Relaxed structures from a DFT study of CH2C adsorbed on Al/Ir-terminated IrAl(110)

They can include metastable forms and reference structures, such as a clean host or a free molecule. Learned potentials proposed many of the starting structures, and made any amorphous part.

A slab (Al32C2H2Ir32), relaxed in rev-vdW-DF2 with the first 32 atoms held:
68
Lattice="10.4141 0 0 -3.4714 9.8185 0 0 0 22.5" pbc="T T F"
Ir 0.868 1.227 6
Al 3.471 1.227 6
Ir 6.075 1.227 6
Al 8.678 1.227 6
Al 0 3.682 6
Ir 2.603 3.682 6
Al 5.207 3.682 6
Ir 7.81 3.682 6
Ir -0.868 6.136 6
Al 1.736 6.136 6
Ir 4.339 6.136 6
Al 6.943 6.136 6
Al -1.736 8.591 6
Ir 0.868 8.591 6
Al 3.471 8.591 6
Ir 6.075 8.591 6
Al 0 0 8.126
Ir 2.603 0 8.126
Al 5.207 0 8.126
Ir 7.81 0 8.126
Ir -0.868 2.455 8.126
Al 1.736 2.455 8.126
Ir 4.339 2.455 8.126
Al 6.943 2.455 8.126
Al -1.736 4.909 8.126
Ir 0.868 4.909 8.126
Al 3.471 4.909 8.126
Ir 6.075 4.909 8.126
Ir -2.603 7.364 8.126
Al 0 7.364 8.126
Ir 2.603 7.364 8.126
Al 5.207 7.364 8.126
Ir 0.887 1.23 10.224
Ir 6.071 1.247 10.209
Al 8.679 1.226 10.245
Ir 2.608 3.663 10.224
Ir 7.802 3.689 10.197
Ir -0.877 6.142 10.197
Al 1.738 6.136 10.245
Ir 4.344 6.13 10.199
Ir 0.848 8.588 10.208
Ir 6.083 8.588 10.199
Al 3.482 1.22 10.277
Al -0.012 3.69 10.286
Al 5.204 3.686 10.273
Al 6.943 6.136 10.273
Al -1.74 8.592 10.273
Al 3.473 8.59 10.281
Ir 7.86 0.01 12.27
Ir 9.49 2.42 12.266
Ir 6.073 4.892 12.281
Ir 0.882 4.974 12.265
Ir 2.61 7.313 12.271
Ir -2.588 7.371 12.28
Ir 2.712 0.039 12.372
Ir 4.338 2.34 12.372
Al 0.057 0.009 12.512
Al -1.719 4.897 12.49
Al 3.482 4.852 12.512
Al 5.207 7.364 12.498
Al 1.852 9.736 12.493
Al 6.915 2.436 12.565
Al 1.556 2.582 12.602
Al 0.008 7.396 12.565
C 3.01 1.553 13.728
C 2.341 2.028 14.818
H 1.572 1.431 15.321
H 2.651 2.951 15.32

A slab (Al32C2H2Ir32), relaxed in rev-vdW-DF2 with the first 32 atoms held:
68
Lattice="10.4141 0 0 -3.4714 9.8185 0 0 0 22.5" pbc="T T F"
Ir 0.868 1.227 6
Al 3.471 1.227 6
Ir 6.075 1.227 6
Al 8.678 1.227 6
Al 0 3.682 6
Ir 2.603 3.682 6
Al 5.207 3.682 6
Ir 7.81 3.682 6
Ir -0.868 6.136 6
Al 1.736 6.136 6
Ir 4.339 6.136 6
Al 6.943 6.136 6
Al -1.736 8.591 6
Ir 0.868 8.591 6
Al 3.471 8.591 6
Ir 6.075 8.591 6
Al 0 0 8.126
Ir 2.603 0 8.126
Al 5.207 0 8.126
Ir 7.81 0 8.126
Ir -0.868 2.455 8.126
Al 1.736 2.455 8.126
Ir 4.339 2.455 8.126
Al 6.943 2.455 8.126
Al -1.736 4.909 8.126
Ir 0.868 4.909 8.126
Al 3.471 4.909 8.126
Ir 6.075 4.909 8.126
Ir -2.603 7.364 8.126
Al 0 7.364 8.126
Ir 2.603 7.364 8.126
Al 5.207 7.364 8.126
Ir 0.871 1.207 10.244
Ir 6.072 1.228 10.195
Al 0.001 3.682 10.242
Ir 2.611 3.672 10.195
Ir 7.799 3.687 10.196
Ir -0.889 6.139 10.208
Ir 4.352 6.128 10.197
Ir 0.876 8.601 10.204
Al 3.482 8.584 10.244
Ir 6.115 8.584 10.239
Al 3.472 1.23 10.252
Al 8.669 1.229 10.283
Al 5.206 3.671 10.275
Al 1.74 6.13 10.275
Al 6.943 6.132 10.288
Al -1.717 8.601 10.285
Ir 4.327 2.404 12.277
Ir -0.867 2.528 12.262
Ir 0.884 4.858 12.264
Ir 6.072 4.886 12.284
Ir 2.663 7.351 12.268
Ir 4.277 9.783 12.266
Ir -2.454 7.329 12.376
Ir -0.778 9.72 12.372
Al 1.74 2.417 12.504
Al 6.946 2.431 12.501
Al 3.469 4.875 12.505
Al 0.134 7.279 12.477
Al 5.257 7.361 12.459
Al 10.209 0.159 12.605
Al -1.718 4.911 12.556
Al 1.743 9.786 12.593
C -2.286 9.091 13.638
C -2.253 8.007 14.535
H -1.312 7.685 14.998
H 7.274 7.768 15.131

A slab (Al32C2H2Ir32), relaxed in rev-vdW-DF2 with the first 32 atoms held:
68
Lattice="10.4141 0 0 -3.4714 9.8185 0 0 0 22.5" pbc="T T F"
Ir 0.868 1.227 6
Al 3.471 1.227 6
Ir 6.075 1.227 6
Al 8.678 1.227 6
Al 0 3.682 6
Ir 2.603 3.682 6
Al 5.207 3.682 6
Ir 7.81 3.682 6
Ir -0.868 6.136 6
Al 1.736 6.136 6
Ir 4.339 6.136 6
Al 6.943 6.136 6
Al -1.736 8.591 6
Ir 0.868 8.591 6
Al 3.471 8.591 6
Ir 6.075 8.591 6
Al 0 0 8.126
Ir 2.603 0 8.126
Al 5.207 0 8.126
Ir 7.81 0 8.126
Ir -0.868 2.455 8.126
Al 1.736 2.455 8.126
Ir 4.339 2.455 8.126
Al 6.943 2.455 8.126
Al -1.736 4.909 8.126
Ir 0.868 4.909 8.126
Al 3.471 4.909 8.126
Ir 6.075 4.909 8.126
Ir -2.603 7.364 8.126
Al 0 7.364 8.126
Ir 2.603 7.364 8.126
Al 5.207 7.364 8.126
Ir 0.862 1.231 10.199
Ir 6.077 1.228 10.201
Ir 2.568 3.701 10.224
Ir 7.816 3.678 10.199
Ir -0.838 6.11 10.224
Ir 4.307 6.175 10.226
Ir 0.915 8.573 10.226
Ir 6.074 8.594 10.201
Al 3.47 1.225 10.254
Al 8.675 1.223 10.268
Al -0.015 3.661 10.293
Al 5.21 3.68 10.276
Al 1.731 6.129 10.275
Al 6.941 6.135 10.254
Al -1.738 8.594 10.276
Al 3.491 8.619 10.27
Ir 2.614 0.029 12.27
Ir 7.812 0.003 12.291
Ir 4.327 2.419 12.273
Ir 9.519 2.416 12.293
Ir 6.099 4.928 12.27
Ir 7.782 7.341 12.273
Al 3.584 4.819 12.422
Ir 0.87 4.911 12.442
Ir 2.543 7.277 12.43
Al -0.122 7.44 12.422
Al 5.215 0.003 12.517
Al 1.721 2.437 12.509
Al 6.918 2.461 12.534
Al 8.668 4.889 12.508
Al 5.208 7.372 12.518
Al -3.457 9.797 12.534
C 1.823 6.266 13.834
C 1.176 5.354 14.663
H 1.776 4.609 15.199
H 0.271 5.667 15.197
